Relaxed structures from a DFT study of Cu at the Σ5 (001) twist grain boundary in bcc Mo

They can include metastable forms and reference structures, such as a clean host or a free molecule. Learned potentials proposed many of the starting structures, and made any amorphous part.

A periodic cell (CuMo163), relaxed in r2SCAN with the first 32 atoms held:
164
Lattice="9.9636 0 0 0 9.9636 0 -1.9842 1.9842 26.1971" pbc="T T T"
Mo 8.542 0.077 0
Mo 5.398 1.915 0
Mo 3.56 5.059 0
Mo 0.416 6.897 0
Mo 2.547 2.244 0.391
Mo 6.412 4.729 0.389
Mo 7.529 7.226 0.391
Mo 1.431 9.711 0.389
Mo 3.637 0.346 1.726
Mo 0.344 1.646 1.73
Mo 8.619 5.328 1.726
Mo 5.326 6.629 1.73
Mo 7.367 2.426 1.924
Mo 4.48 3.487 1.946
Mo 1.596 4.55 1.923
Mo 2.384 7.408 1.924
Mo 9.462 8.469 1.946
Mo 6.578 9.532 1.923
Mo 4.986 2.981 24.251
Mo 1.066 5.079 24.274
Mo 3.925 5.868 24.273
Mo 0.004 7.963 24.251
Mo 6.049 10.062 24.274
Mo -1.057 10.85 24.273
Mo 1.845 2.138 24.471
Mo -1.837 3.827 24.467
Mo 6.827 7.12 24.471
Mo 3.145 8.81 24.467
Mo 6.228 4.914 25.808
Mo -1.239 6.03 25.807
Mo 1.246 9.896 25.808
Mo 3.743 11.012 25.807
Mo 8.488 0.5 3.422
Mo 5.457 1.503 3.415
Mo 2.482 2.459 3.404
Mo 9.463 3.493 3.413
Mo 6.48 4.528 3.399
Mo 3.505 5.483 3.419
Mo 0.474 6.484 3.415
Mo 7.467 7.442 3.402
Mo 4.483 8.474 3.41
Mo 1.497 9.509 3.4
Mo 3.486 0.497 4.947
Mo 5.476 6.496 4.943
Mo 0.493 1.514 4.955
Mo 7.468 2.502 4.988
Mo 4.482 3.497 5.005
Mo 1.495 4.493 4.997
Mo 8.468 5.481 4.955
Mo 2.485 7.482 4.992
Mo 9.468 8.478 5.004
Mo 6.484 9.475 5
Mo 5.475 1.508 6.548
Mo 6.47 4.498 6.543
Mo 4.488 8.482 6.546
Mo 1.492 9.485 6.548
Mo 8.471 0.507 6.564
Mo 2.487 2.506 6.556
Mo 9.464 3.499 6.558
Mo 3.487 5.491 6.554
Mo 0.497 6.49 6.553
Mo 7.475 7.481 6.555
Mo 0.505 1.515 8.109
Mo 7.466 2.506 8.116
Mo 4.476 3.501 8.148
Mo 8.449 5.49 8.117
Mo 5.478 6.494 8.093
Mo 2.5 7.481 8.118
Mo 3.485 10.486 8.104
Mo 1.484 4.511 8.162
Mo -0.49 8.476 8.158
Mo 6.478 9.496 8.156
Mo 5.486 1.512 9.659
Mo 2.517 2.582 9.745
Mo -0.487 3.504 9.696
Mo 6.403 4.481 9.692
Mo 3.458 5.478 9.713
Mo 0.493 6.493 9.679
Mo 7.487 7.541 9.705
Mo 4.509 8.496 9.677
Mo 1.493 9.498 9.692
Mo 8.476 10.44 9.717
Mo 5.499 6.529 11.118
Mo 0.515 1.526 11.154
Mo 7.563 2.566 11.171
Mo 8.329 5.417 11.168
Mo 2.616 7.577 11.181
Mo 3.422 10.454 11.169
Mo 1.295 4.687 11.401
Mo -0.301 8.299 11.378
Mo 6.293 9.65 11.395
Cu 4.912 2.961 11.747
Mo 3.655 5.158 12.583
Mo 2.47 2.756 12.68
Mo 7.434 7.738 12.701
Mo 8.546 10.192 12.683
Mo -0.366 3.011 13.149
Mo 6.359 4.918 13.102
Mo 1.365 9.954 13.144
Mo 4.642 7.94 13.152
Mo 1.802 6.989 13.443
Mo 6.789 1.999 13.501
Mo -0.768 5.899 13.47
Mo 4.216 10.844 13.517
Mo 4.868 3.074 14.828
Mo 1.125 4.834 14.821
Mo -0.11 8.068 14.816
Mo 6.128 9.789 14.842
Mo 1.951 1.887 14.999
Mo 7.975 3.964 15.022
Mo 4.03 6 14.954
Mo 6.916 6.848 15.017
Mo 2.991 8.927 15.008
Mo -0.921 11.022 15.028
Mo 6.95 1.963 16.5
Mo 0.003 2.987 16.502
Mo 2.995 3.955 16.477
Mo 5.985 4.932 16.504
Mo -0.958 5.957 16.495
Mo 1.964 6.941 16.485
Mo 4.977 7.95 16.496
Mo 7.982 8.935 16.495
Mo 1.012 9.917 16.505
Mo 4.028 10.928 16.503
Mo 4.98 2.964 18.035
Mo 1.014 4.956 18.04
Mo -0.001 7.947 18.038
Mo 5.995 9.933 18.046
Mo 2.002 1.963 18.084
Mo 7.98 3.961 18.093
Mo 3.994 5.953 18.066
Mo 6.98 6.945 18.085
Mo 2.996 8.938 18.083
Mo -0.985 10.936 18.083
Mo 6.978 1.975 19.637
Mo 0.006 2.97 19.646
Mo 2.996 3.961 19.634
Mo -0.991 5.959 19.644
Mo 1.997 6.955 19.634
Mo 4.987 7.951 19.642
Mo 7.978 8.945 19.639
Mo 1.008 9.939 19.649
Mo 3.993 10.938 19.645
Mo 5.986 4.959 19.65
Mo 1.99 1.978 21.245
Mo 4.987 2.973 21.192
Mo 7.988 3.966 21.248
Mo 1.003 4.969 21.199
Mo 3.991 5.957 21.203
Mo 6.971 6.959 21.246
Mo 0.006 7.954 21.191
Mo 3.006 8.947 21.246
Mo 5.985 9.951 21.2
Mo -0.99 10.939 21.207
Mo 6.977 2.001 22.777
Mo 0.005 2.977 22.786
Mo 2.997 3.953 22.781
Mo 6.022 4.974 22.799
Mo -1.028 5.96 22.795
Mo 1.995 6.982 22.776
Mo 4.986 7.958 22.784
Mo 7.978 8.934 22.783
Mo 1.04 9.955 22.798
Mo 3.954 10.942 22.795

A periodic cell (CuMo163), relaxed in r2SCAN with the first 32 atoms held:
164
Lattice="9.9636 0 0 0 9.9636 0 -1.9842 1.9842 26.1971" pbc="T T T"
Mo 8.542 0.077 0
Mo 5.398 1.915 0
Mo 3.56 5.059 0
Mo 0.416 6.897 0
Mo 2.547 2.244 0.391
Mo 6.412 4.729 0.389
Mo 7.529 7.226 0.391
Mo 1.431 9.711 0.389
Mo 3.637 0.346 1.726
Mo 0.344 1.646 1.73
Mo 8.619 5.328 1.726
Mo 5.326 6.629 1.73
Mo 7.367 2.426 1.924
Mo 4.48 3.487 1.946
Mo 1.596 4.55 1.923
Mo 2.384 7.408 1.924
Mo 9.462 8.469 1.946
Mo 6.578 9.532 1.923
Mo 4.986 2.981 24.251
Mo 1.066 5.079 24.274
Mo 3.925 5.868 24.273
Mo 0.004 7.963 24.251
Mo 6.049 10.062 24.274
Mo -1.057 10.85 24.273
Mo 1.845 2.138 24.471
Mo -1.837 3.827 24.467
Mo 6.827 7.12 24.471
Mo 3.145 8.81 24.467
Mo 6.228 4.914 25.808
Mo -1.239 6.03 25.807
Mo 1.246 9.896 25.808
Mo 3.743 11.012 25.807
Mo 8.485 0.494 3.419
Mo 5.455 1.497 3.414
Mo 2.482 2.453 3.401
Mo 9.461 3.487 3.411
Mo 6.476 4.521 3.397
Mo 3.503 5.478 3.42
Mo 0.472 6.479 3.414
Mo 7.463 7.435 3.401
Mo 4.48 8.468 3.411
Mo 1.496 9.504 3.396
Mo 3.484 0.489 4.949
Mo 0.491 1.506 4.947
Mo 8.466 5.472 4.949
Mo 7.465 2.49 4.987
Mo 4.481 3.487 5.002
Mo 1.496 4.484 4.996
Mo 5.472 6.487 4.95
Mo 2.483 7.473 4.988
Mo 9.462 8.469 5.006
Mo 6.477 9.465 4.999
Mo 9.464 3.486 6.55
Mo 6.469 4.487 6.544
Mo 4.48 8.469 6.548
Mo 1.484 9.471 6.54
Mo 5.471 1.496 6.552
Mo 2.486 2.495 6.552
Mo 3.485 5.478 6.561
Mo 0.489 6.479 6.551
Mo 7.466 7.472 6.554
Mo 8.464 10.458 6.562
Mo 0.49 1.497 8.098
Mo 7.472 2.49 8.114
Mo 8.457 5.479 8.106
Mo 5.475 6.478 8.114
Mo 2.487 7.473 8.112
Mo 3.473 10.467 8.108
Mo 4.481 3.482 8.158
Mo 1.49 4.496 8.158
Mo -0.507 8.46 8.165
Mo 6.466 9.474 8.164
Mo 5.464 1.506 9.681
Mo 2.49 2.534 9.705
Mo -0.488 3.483 9.688
Mo 6.454 4.483 9.681
Mo 3.486 5.459 9.71
Mo 0.493 6.471 9.678
Mo 7.466 7.509 9.709
Mo 4.49 8.473 9.676
Mo 1.462 9.48 9.673
Mo 8.443 10.415 9.714
Mo 0.49 1.503 11.151
Mo 7.553 2.536 11.178
Mo 8.368 5.418 11.177
Mo 5.486 6.499 11.193
Mo 2.568 7.586 11.161
Mo 3.365 10.394 11.193
Mo 4.62 3.35 11.377
Mo 1.358 4.657 11.382
Mo -0.307 8.284 11.402
Mo 6.213 9.652 11.416
Mo 2.426 2.76 12.713
Mo 3.577 5.292 12.692
Mo 7.376 7.71 12.693
Mo 8.494 10.189 12.67
Mo 6.507 4.787 13.014
Mo -0.43 3.047 13.102
Cu 4.595 8.097 13.087
Mo 1.295 9.996 13.199
Mo 6.717 2.01 13.519
Mo -0.726 5.916 13.477
Mo 1.82 7.06 13.503
Mo 4.221 10.871 13.501
Mo 4.817 3.163 14.802
Mo 1.167 4.85 14.814
Mo -0.12 8.098 14.824
Mo 6.16 9.705 14.779
Mo 1.938 1.895 15.022
Mo 7.987 3.974 15.044
Mo 4.105 6.06 15.031
Mo 6.924 6.852 15.005
Mo 3.02 8.975 15.003
Mo -0.947 11.035 15.016
Mo 6.935 1.966 16.484
Mo 0.002 2.997 16.508
Mo 2.992 3.98 16.511
Mo 5.999 4.949 16.518
Mo -0.946 5.975 16.493
Mo 1.981 6.972 16.488
Mo 4.994 7.976 16.519
Mo 7.987 8.95 16.51
Mo 1.002 9.939 16.515
Mo 4.026 10.952 16.491
Mo 4.979 2.979 18.031
Mo 1.016 4.976 18.04
Mo 0.001 7.966 18.039
Mo 5.992 9.952 18.034
Mo 1.997 1.979 18.091
Mo 7.979 3.977 18.098
Mo 3.993 5.973 18.083
Mo 6.986 6.958 18.09
Mo 2.996 8.961 18.083
Mo -0.991 10.958 18.083
Mo 6.978 1.986 19.635
Mo 0.005 2.984 19.648
Mo 2.996 3.974 19.644
Mo -0.986 5.971 19.645
Mo 1.996 6.97 19.636
Mo 4.988 7.965 19.649
Mo 7.978 8.955 19.643
Mo 3.991 10.951 19.644
Mo 5.989 4.968 19.656
Mo 1.005 9.954 19.653
Mo 1.99 1.987 21.248
Mo 4.988 2.982 21.19
Mo 1.003 4.98 21.2
Mo 3.991 5.967 21.208
Mo 6.97 6.968 21.247
Mo 0.006 7.965 21.194
Mo 3.005 8.956 21.248
Mo 5.983 9.962 21.198
Mo -0.992 10.948 21.209
Mo 7.988 3.975 21.251
Mo 6.975 2.006 22.778
Mo 0.005 2.982 22.788
Mo 2.997 3.956 22.784
Mo 6.022 4.979 22.8
Mo -1.029 5.966 22.796
Mo 1.996 6.987 22.778
Mo 4.987 7.963 22.787
Mo 7.978 8.939 22.784
Mo 1.038 9.959 22.799
Mo 3.953 10.946 22.796

A slab (CuMo163), relaxed in r2SCAN with the first 32 atoms held:
164
Lattice="9.9636 0 0 0 9.9636 0 0 0 38.3" pbc="T T F"
Mo 6.091 0.108 15.738
Mo 8.925 0.887 15.743
Mo 5.013 2.987 15.703
Mo 1.109 5.09 15.738
Mo 3.943 5.869 15.743
Mo 0.031 7.969 15.703
Mo 1.841 2.189 15.95
Mo 8.189 3.787 15.952
Mo 6.823 7.171 15.95
Mo 3.207 8.769 15.952
Mo 3.747 1.057 17.239
Mo 6.282 4.921 17.241
Mo 8.729 6.039 17.239
Mo 1.3 9.903 17.241
Mo 6.525 2.136 17.725
Mo 3.495 3.86 17.706
Mo 1.543 7.118 17.725
Mo 8.477 8.842 17.706
Mo 9.441 1.721 18.032
Mo 0.591 4.265 18.031
Mo 4.458 6.703 18.032
Mo 5.572 9.247 18.031
Mo 1.653 2.368 19.405
Mo 8.374 3.621 19.4
Mo 6.635 7.35 19.405
Mo 3.392 8.603 19.4
Mo 7.506 0.505 19.589
Mo 4.61 1.551 19.585
Mo 5.417 4.436 19.588
Mo 2.524 5.487 19.589
Mo 9.592 6.533 19.585
Mo 0.435 9.418 19.588
Mo 9.149 1.042 6.548
Mo 1.075 5.064 6.548
Mo 7.13 7.16 6.515
Mo 9.882 7.733 6.507
Mo 2.989 9.144 6.542
Mo 6.011 9.763 6.527
Cu 2.037 2.006 6.568
Mo 4.963 2.967 6.566
Mo 7.918 3.966 6.556
Mo 4.05 5.938 6.559
Mo 4.04 0.98 7.931
Mo 7.009 1.993 7.889
Mo 0.003 2.997 7.908
Mo 3.05 4.013 7.928
Mo 6.01 4.974 7.925
Mo 2.045 6.98 7.904
Mo 5.003 7.955 7.928
Mo 8.032 8.997 7.943
Mo 1.034 9.962 7.932
Mo 8.996 5.939 7.959
Mo 6.021 0.003 9.544
Mo 2.035 2.006 9.52
Mo 0.043 7.963 9.53
Mo 9.011 1.006 9.55
Mo 5.019 2.988 9.552
Mo 7.994 3.971 9.572
Mo 1.035 4.98 9.554
Mo 4.022 5.978 9.565
Mo 7.01 6.973 9.557
Mo 3.027 8.968 9.559
Mo 1.039 0.006 11.098
Mo 4.014 0.997 11.102
Mo 7.009 1.991 11.085
Mo 0.037 2.988 11.087
Mo 3.027 3.984 11.092
Mo 6.016 4.98 11.107
Mo 9.001 5.969 11.113
Mo 2.029 6.982 11.088
Mo 5.019 7.977 11.094
Mo 8.022 8.966 11.095
Mo 6.013 0.008 12.672
Mo 9.005 0.988 12.678
Mo 2.02 1.996 12.703
Mo 5.018 2.991 12.669
Mo 8.018 3.978 12.723
Mo 1.03 4.994 12.678
Mo 4.022 5.968 12.679
Mo 7 6.978 12.721
Mo 0.034 7.972 12.659
Mo 3.036 8.963 12.723
Mo 7.008 2.011 14.225
Mo 0.036 2.99 14.217
Mo 3.026 3.965 14.226
Mo 2.026 6.995 14.225
Mo 5.018 7.972 14.22
Mo 8.01 8.946 14.227
Mo 1.072 0.009 14.253
Mo 3.979 0.986 14.255
Mo 6.054 4.988 14.259
Mo 8.963 5.968 14.259
Mo 2.523 0.504 21.051
Mo 9.501 1.536 21.055
Mo 6.527 2.494 21.066
Mo 3.5 3.496 21.064
Mo 0.529 4.455 21.054
Mo 7.505 5.486 21.051
Mo 4.519 6.518 21.054
Mo 1.545 7.475 21.066
Mo 8.482 8.478 21.064
Mo 5.511 9.437 21.054
Mo 1.528 2.488 22.621
Mo 8.5 3.503 22.622
Mo 6.51 7.47 22.621
Mo 3.518 8.485 22.622
Mo 7.503 0.505 22.658
Mo 4.518 1.502 22.658
Mo 5.509 4.49 22.658
Mo 2.522 5.487 22.658
Mo 9.5 6.484 22.658
Mo 0.527 9.472 22.658
Mo 2.521 0.503 24.197
Mo 9.497 1.506 24.197
Mo 6.512 2.498 24.196
Mo 3.518 3.491 24.202
Mo 0.531 4.49 24.196
Mo 7.503 5.485 24.197
Mo 4.515 6.488 24.196
Mo 1.53 7.48 24.196
Mo 8.5 8.473 24.202
Mo 5.513 9.472 24.196
Mo 7.502 0.508 25.804
Mo 4.523 1.503 25.802
Mo 1.529 2.497 25.782
Mo 8.498 3.493 25.795
Mo 5.512 4.489 25.802
Mo 2.52 5.49 25.804
Mo 9.504 6.485 25.802
Mo 6.51 7.479 25.782
Mo 3.516 8.474 25.795
Mo 0.53 9.471 25.802
Mo 2.522 0.495 27.344
Mo 9.488 1.502 27.342
Mo 6.51 2.498 27.317
Mo 3.53 3.493 27.345
Mo 0.531 4.501 27.341
Mo 7.504 5.477 27.344
Mo 4.506 6.484 27.342
Mo 1.528 7.48 27.317
Mo 8.511 8.475 27.344
Mo 5.512 9.483 27.341
Mo 1.527 2.497 28.899
Mo 6.508 7.479 28.899
Mo 7.485 0.515 28.982
Mo 4.526 1.523 28.984
Mo 8.493 3.476 28.982
Mo 5.532 4.482 28.982
Mo 2.503 5.496 28.982
Mo 9.508 6.504 28.984
Mo 3.512 8.458 28.983
Mo 0.55 9.464 28.982
Mo 6.511 2.5 30.324
Mo 1.529 7.482 30.324
Mo 2.537 0.636 30.422
Mo 9.626 1.488 30.421
Mo 3.389 3.509 30.423
Mo 0.516 4.362 30.419
Mo 7.519 5.617 30.422
Mo 4.644 6.47 30.421
Mo 8.371 8.491 30.423
Mo 5.498 9.344 30.419
Mo 1.527 2.5 31.805
Mo 6.508 7.482 31.805

A slab (CuMo163), relaxed in r2SCAN with the first 32 atoms held:
164
Lattice="9.9636 0 0 0 9.9636 0 0 0 38.3" pbc="T T F"
Mo 6.091 0.108 15.738
Mo 8.925 0.887 15.743
Mo 5.013 2.987 15.703
Mo 1.109 5.09 15.738
Mo 3.943 5.869 15.743
Mo 0.031 7.969 15.703
Mo 1.841 2.189 15.95
Mo 8.189 3.787 15.952
Mo 6.823 7.171 15.95
Mo 3.207 8.769 15.952
Mo 3.747 1.057 17.239
Mo 6.282 4.921 17.241
Mo 8.729 6.039 17.239
Mo 1.3 9.903 17.241
Mo 6.525 2.136 17.725
Mo 3.495 3.86 17.706
Mo 1.543 7.118 17.725
Mo 8.477 8.842 17.706
Mo 9.441 1.721 18.032
Mo 0.591 4.265 18.031
Mo 4.458 6.703 18.032
Mo 5.572 9.247 18.031
Mo 1.653 2.368 19.405
Mo 8.374 3.621 19.4
Mo 6.635 7.35 19.405
Mo 3.392 8.603 19.4
Mo 7.506 0.505 19.589
Mo 4.61 1.551 19.585
Mo 5.417 4.436 19.588
Mo 2.524 5.487 19.589
Mo 9.592 6.533 19.585
Mo 0.435 9.418 19.588
Mo 8.86 0.943 6.543
Mo 2.042 2.175 6.54
Mo 5.051 2.814 6.543
Mo 8.139 4.195 6.512
Mo 0.849 4.846 6.509
Mo 0.195 7.935 6.537
Mo 4.036 5.978 6.561
Mo 6.954 6.968 6.563
Mo 3.04 9.011 6.565
Cu 6.001 9.95 6.562
Mo 1.032 0.007 7.889
Mo 4.001 1.01 7.934
Mo 7.011 1.996 7.925
Mo 0.016 2.96 7.937
Mo 3.037 4 7.927
Mo 6 4.984 7.903
Mo 2.042 6.979 7.926
Mo 4.995 7.941 7.923
Mo 8.032 8.963 7.915
Mo 9.003 6.016 7.961
Mo 8.998 0.983 9.548
Mo 5.017 2.988 9.545
Mo 8.001 3.992 9.546
Mo 1.03 4.988 9.546
Mo 0.049 7.986 9.549
Mo 6.005 9.959 9.51
Mo 2.019 1.994 9.56
Mo 4.027 5.97 9.568
Mo 7.003 6.982 9.57
Mo 3.025 8.968 9.567
Mo 1.034 0.004 11.095
Mo 4.018 0.998 11.102
Mo 7.008 1.989 11.085
Mo 0.022 2.988 11.094
Mo 3.026 3.978 11.094
Mo 6.017 4.978 11.099
Mo 8.995 5.99 11.113
Mo 2.031 6.979 11.097
Mo 5.015 7.971 11.093
Mo 8.005 8.966 11.086
Mo 6.011 0.012 12.657
Mo 9.003 0.988 12.678
Mo 2.016 1.999 12.72
Mo 5.013 2.992 12.667
Mo 8.015 3.98 12.716
Mo 1.028 4.993 12.673
Mo 4.022 5.971 12.68
Mo 6.998 6.978 12.726
Mo 0.033 7.974 12.665
Mo 3.032 8.963 12.726
Mo 7.006 2.012 14.223
Mo 0.034 2.991 14.219
Mo 3.025 3.965 14.227
Mo 2.024 6.995 14.229
Mo 5.016 7.973 14.22
Mo 8.008 8.948 14.224
Mo 1.07 0.009 14.255
Mo 3.979 0.99 14.255
Mo 6.053 4.989 14.255
Mo 8.959 5.969 14.258
Mo 2.523 0.504 21.052
Mo 9.501 1.537 21.055
Mo 6.527 2.494 21.066
Mo 3.5 3.496 21.064
Mo 0.528 4.455 21.055
Mo 7.504 5.486 21.051
Mo 4.519 6.518 21.054
Mo 1.545 7.475 21.066
Mo 8.481 8.478 21.064
Mo 5.51 9.437 21.055
Mo 1.528 2.488 22.621
Mo 8.499 3.503 22.622
Mo 6.51 7.47 22.621
Mo 3.518 8.484 22.622
Mo 7.503 0.505 22.658
Mo 4.518 1.502 22.659
Mo 5.509 4.49 22.658
Mo 2.522 5.486 22.658
Mo 9.499 6.484 22.659
Mo 0.527 9.472 22.658
Mo 2.521 0.502 24.197
Mo 9.496 1.506 24.197
Mo 6.511 2.498 24.196
Mo 3.518 3.491 24.203
Mo 0.531 4.49 24.197
Mo 7.503 5.484 24.197
Mo 4.514 6.488 24.197
Mo 1.529 7.479 24.196
Mo 8.499 8.473 24.203
Mo 5.513 9.471 24.196
Mo 7.502 0.508 25.805
Mo 4.522 1.503 25.803
Mo 1.528 2.497 25.782
Mo 8.497 3.492 25.796
Mo 5.511 4.488 25.803
Mo 2.52 5.489 25.805
Mo 9.504 6.484 25.803
Mo 6.51 7.479 25.782
Mo 3.515 8.474 25.796
Mo 0.53 9.47 25.803
Mo 2.522 0.495 27.345
Mo 9.487 1.502 27.342
Mo 6.509 2.497 27.318
Mo 3.529 3.493 27.345
Mo 0.53 4.501 27.342
Mo 7.503 5.477 27.345
Mo 4.505 6.484 27.342
Mo 1.527 7.479 27.318
Mo 8.511 8.475 27.345
Mo 5.512 9.483 27.342
Mo 1.526 2.496 28.9
Mo 6.508 7.478 28.9
Mo 7.484 0.514 28.982
Mo 4.525 1.522 28.984
Mo 8.492 3.475 28.983
Mo 5.531 4.481 28.983
Mo 2.502 5.496 28.983
Mo 9.507 6.503 28.984
Mo 3.51 8.457 28.983
Mo 0.549 9.463 28.983
Mo 6.51 2.499 30.324
Mo 1.528 7.481 30.324
Mo 2.536 0.635 30.423
Mo 9.626 1.488 30.422
Mo 3.388 3.509 30.424
Mo 0.515 4.362 30.42
Mo 7.517 5.617 30.423
Mo 4.644 6.47 30.422
Mo 8.37 8.491 30.424
Mo 5.497 9.343 30.42
Mo 1.526 2.5 31.806
Mo 6.508 7.482 31.806

A slab (CuMo163), relaxed in r2SCAN with the first 32 atoms held:
164
Lattice="9.9636 0 0 0 9.9636 0 0 0 38.3" pbc="T T F"
Mo 6.091 0.108 15.738
Mo 8.925 0.887 15.743
Mo 5.013 2.987 15.703
Mo 1.109 5.09 15.738
Mo 3.943 5.869 15.743
Mo 0.031 7.969 15.703
Mo 1.841 2.189 15.95
Mo 8.189 3.787 15.952
Mo 6.823 7.171 15.95
Mo 3.207 8.769 15.952
Mo 3.747 1.057 17.239
Mo 6.282 4.921 17.241
Mo 8.729 6.039 17.239
Mo 1.3 9.903 17.241
Mo 6.525 2.136 17.725
Mo 3.495 3.86 17.706
Mo 1.543 7.118 17.725
Mo 8.477 8.842 17.706
Mo 9.441 1.721 18.032
Mo 0.591 4.265 18.031
Mo 4.458 6.703 18.032
Mo 5.572 9.247 18.031
Mo 1.653 2.368 19.405
Mo 8.374 3.621 19.4
Mo 6.635 7.35 19.405
Mo 3.392 8.603 19.4
Mo 7.506 0.505 19.589
Mo 4.61 1.551 19.585
Mo 5.417 4.436 19.588
Mo 2.524 5.487 19.589
Mo 9.592 6.533 19.585
Mo 0.435 9.418 19.588
Mo 2.204 2.042 6.542
Mo 0.785 5.102 6.503
Mo 4.07 5.837 6.549
Mo 0.215 7.838 6.511
Mo 2.835 8.973 6.532
Mo 5.983 0.055 6.565
Mo 8.971 0.988 6.561
Cu 5.031 2.982 6.567
Mo 8.091 3.943 6.553
Mo 6.985 7.068 6.557
Mo 1.017 0.015 7.928
Mo 4.005 0.982 7.933
Mo 7.038 1.969 7.928
Mo 0.044 2.972 7.903
Mo 3.023 3.988 7.931
Mo 6.017 5.018 7.915
Mo 2.058 6.955 7.94
Mo 5.014 7.978 7.889
Mo 7.995 8.973 7.918
Mo 8.964 5.987 7.962
Mo 5.031 2.984 9.507
Mo 1.022 4.981 9.533
Mo 0.031 7.975 9.543
Mo 6.01 0.005 9.558
Mo 9.006 0.995 9.566
Mo 2.028 1.993 9.56
Mo 8.002 3.981 9.565
Mo 4.034 5.971 9.552
Mo 6.996 6.99 9.571
Mo 3.024 8.961 9.556
Mo 4.015 1.003 11.101
Mo 7.01 1.995 11.094
Mo 0.039 2.989 11.089
Mo 3.032 3.981 11.086
Mo 6.017 4.979 11.098
Mo 8.987 5.978 11.113
Mo 2.026 6.967 11.095
Mo 5.012 7.972 11.086
Mo 8.006 8.968 11.095
Mo 1.04 9.962 11.103
Mo 6.01 0.009 12.679
Mo 9.001 0.988 12.68
Mo 2.016 1.994 12.723
Mo 5.014 2.99 12.65
Mo 8.017 3.981 12.725
Mo 1.029 4.992 12.668
Mo 4.022 5.968 12.678
Mo 6.996 6.979 12.722
Mo 0.034 7.97 12.665
Mo 3.032 8.961 12.718
Mo 7.005 2.013 14.227
Mo 0.035 2.989 14.217
Mo 3.027 3.966 14.223
Mo 2.024 6.992 14.227
Mo 5.014 7.971 14.217
Mo 8.006 8.948 14.228
Mo 1.072 0.005 14.257
Mo 3.977 0.987 14.256
Mo 6.052 4.991 14.255
Mo 8.96 5.97 14.26
Mo 2.523 0.504 21.052
Mo 9.501 1.537 21.054
Mo 6.527 2.494 21.066
Mo 3.5 3.496 21.064
Mo 0.528 4.455 21.054
Mo 7.505 5.486 21.051
Mo 4.519 6.519 21.054
Mo 1.545 7.476 21.066
Mo 8.482 8.478 21.064
Mo 5.51 9.437 21.055
Mo 1.528 2.488 22.621
Mo 8.5 3.503 22.622
Mo 6.51 7.47 22.621
Mo 3.518 8.485 22.622
Mo 7.503 0.505 22.658
Mo 4.518 1.502 22.658
Mo 5.509 4.49 22.658
Mo 2.522 5.487 22.658
Mo 9.499 6.484 22.659
Mo 0.527 9.472 22.658
Mo 2.521 0.503 24.197
Mo 9.497 1.507 24.197
Mo 6.512 2.498 24.196
Mo 3.518 3.492 24.203
Mo 0.531 4.49 24.196
Mo 7.503 5.485 24.197
Mo 4.515 6.489 24.197
Mo 1.53 7.48 24.196
Mo 8.5 8.473 24.203
Mo 5.513 9.472 24.196
Mo 7.502 0.509 25.804
Mo 4.522 1.503 25.803
Mo 1.528 2.498 25.782
Mo 8.498 3.493 25.795
Mo 5.512 4.489 25.802
Mo 2.52 5.49 25.804
Mo 9.504 6.485 25.803
Mo 6.51 7.479 25.782
Mo 3.516 8.475 25.796
Mo 0.53 9.471 25.803
Mo 2.522 0.496 27.344
Mo 9.487 1.503 27.342
Mo 6.509 2.498 27.317
Mo 3.53 3.494 27.345
Mo 0.53 4.502 27.341
Mo 7.504 5.478 27.344
Mo 4.505 6.485 27.342
Mo 1.528 7.48 27.317
Mo 8.511 8.476 27.345
Mo 5.512 9.484 27.341
Mo 1.527 2.497 28.899
Mo 6.508 7.479 28.899
Mo 7.485 0.515 28.982
Mo 4.525 1.523 28.984
Mo 8.493 3.476 28.983
Mo 5.532 4.482 28.982
Mo 2.503 5.497 28.982
Mo 9.507 6.505 28.984
Mo 3.511 8.458 28.983
Mo 0.55 9.464 28.982
Mo 6.511 2.501 30.324
Mo 1.529 7.482 30.324
Mo 2.536 0.637 30.422
Mo 9.627 1.489 30.421
Mo 3.389 3.51 30.424
Mo 0.516 4.363 30.42
Mo 7.518 5.619 30.422
Mo 4.645 6.471 30.421
Mo 8.37 8.492 30.424
Mo 5.498 9.344 30.42
Mo 1.526 2.501 31.806
Mo 6.508 7.483 31.806
